Relaxed crystal structures

Gd2MgO4 (Fd-3m), relaxed in r2SCAN:
{"group": "Fd-3m", "origin": 2, "cell": {"a": 9.421}, "sites": [["Gd", "16c", 0, 0, 0], ["Mg", "8b", 0.375, 0.375, 0.375], ["O", "32e", 0.2457, 0.2457, 0.2457]]}

Gd2MgO4 (Pbam), relaxed in r2SCAN:
{"group": "Pbam", "cell": {"a": 5.73, "b": 9.278, "c": 3.378}, "sites": [["Gd", "4h", 0.0872, 0.3232, 0.5], ["Mg", "2a", 0, 0, 0], ["O", "4h", 0.2483, 0.0479, 0.5], ["O", "4g", 0.3726, 0.2979, 0]]}

Gd2MgO4 (Cmce), relaxed in r2SCAN:
{"group": "Cmce", "cell": {"a": 11.808, "b": 5.615, "c": 5.609}, "sites": [["Gd", "8d", 0.3489, 0, 0], ["Mg", "4a", 0, 0, 0], ["O", "8e", 0.25, 0.2376, 0.25], ["O", "8f", 0, 0.2947, 0.2064]]}

Gd2MgO4 (Pnma), relaxed in r2SCAN:
{"group": "Pnma", "cell": {"a": 11.317, "b": 6.746, "c": 5.418}, "sites": [["Gd", "4a", 0, 0, 0], ["Gd", "4c", 0.2804, 0.25, 0.9871], ["Mg", "4c", 0.1014, 0.25, 0.4399], ["O", "4c", 0.0922, 0.25, 0.7922], ["O", "4c", 0.4437, 0.25, 0.2319], ["O", "8d", 0.1672, 0.0227, 0.2521]]}

Gd2MgO4 (P-3m1), relaxed in r2SCAN:
{"group": "P-3m1", "cell": {"a": 3.68, "c": 16.099}, "sites": [["Mg", "2d", "1/3", "2/3", 0.0612], ["O", "2d", "2/3", "1/3", 0.0651], ["O", "2d", "1/3", "2/3", 0.1846], ["Gd", "2d", "2/3", "1/3", 0.2217], ["O", "2c", 0, 0, 0.3142], ["Gd", "2d", "1/3", "2/3", 0.4062], ["O", "2d", "2/3", "1/3", 0.4465]]}

Gd2MgO4 (P63/mmc), relaxed in r2SCAN:
{"group": "P6_3/mmc", "cell": {"a": 3.682, "c": 16.174}, "sites": [["Mg", "2c", "1/3", "2/3", 0.25], ["O", "2d", "2/3", "1/3", 0.25], ["O", "4f", "1/3", "2/3", 0.1281], ["Gd", "4f", "2/3", "1/3", 0.0918], ["O", "2a", 0, 0, 0]]}

Gd2MgO4 (P-3m1), relaxed in r2SCAN:
{"group": "P-3m1", "cell": {"a": 3.679, "c": 80.292}, "sites": [["Mg", "2d", "1/3", "2/3", 0.0127], ["O", "2d", "2/3", "1/3", 0.0127], ["Mg", "2d", "2/3", "1/3", 0.038], ["O", "2d", "1/3", "2/3", 0.038], ["Mg", "2d", "1/3", "2/3", 0.0633], ["O", "2d", "2/3", "1/3", 0.0634], ["Mg", "2d", "2/3", "1/3", 0.0888], ["O", "2d", "1/3", "2/3", 0.0886], ["Mg", "2d", "1/3", "2/3", 0.1137], ["O", "2d", "2/3", "1/3", 0.1144], ["O", "2d", "1/3", "2/3", 0.1384], ["Gd", "2d", "2/3", "1/3", 0.1459], ["O", "2c", 0, 0, 0.1644], ["Gd", "2d", "1/3", "2/3", 0.1828], ["O", "2d", "2/3", "1/3", 0.1909], ["O", "2d", "1/3", "2/3", 0.2124], ["Gd", "2d", "2/3", "1/3", 0.2205], ["O", "2c", 0, 0, 0.2389], ["Gd", "2d", "1/3", "2/3", 0.2574], ["O", "2d", "2/3", "1/3", 0.2655], ["O", "2d", "1/3", "2/3", 0.287], ["Gd", "2d", "2/3", "1/3", 0.295], ["O", "2c", 0, 0, 0.3135], ["Gd", "2d", "1/3", "2/3", 0.332], ["O", "2d", "2/3", "1/3", 0.3401], ["O", "2d", "1/3", "2/3", 0.3615], ["Gd", "2d", "2/3", "1/3", 0.3696], ["O", "2c", 0, 0, 0.3881], ["Gd", "2d", "1/3", "2/3", 0.4066], ["O", "2d", "2/3", "1/3", 0.4147], ["O", "2d", "1/3", "2/3", 0.4361], ["Gd", "2d", "2/3", "1/3", 0.4442], ["O", "2c", 0, 0, 0.4627], ["Gd", "2d", "1/3", "2/3", 0.4812], ["O", "2d", "2/3", "1/3", 0.4893]]}

Gd2MgO4 (P21/m), relaxed in r2SCAN:
{"group": "P2_1/m", "cell": {"a": 6.772, "b": 3.866, "c": 14.342, "beta": 90.3}, "sites": [["Gd", "2e", 0.0556, 0.25, 0.2114], ["Gd", "2e", 0.1084, 0.25, 0.5855], ["Gd", "2e", 0.3954, 0.25, 0.7981], ["Gd", "2e", 0.4174, 0.25, 0.3998], ["Mg", "2e", 0.4288, 0.25, 0.0673], ["Mg", "2e", 0.8422, 0.25, 0.0035], ["O", "2e", 0.0685, 0.25, 0.7459], ["O", "2e", 0.0709, 0.25, 0.3895], ["O", "2e", 0.1253, 0.25, 0.0497], ["O", "2e", 0.3846, 0.25, 0.2305], ["O", "2e", 0.4188, 0.25, 0.6434], ["O", "2e", 0.5726, 0.25, 0.9384], ["O", "2e", 0.7047, 0.25, 0.4949], ["O", "2e", 0.7323, 0.25, 0.1317]]}
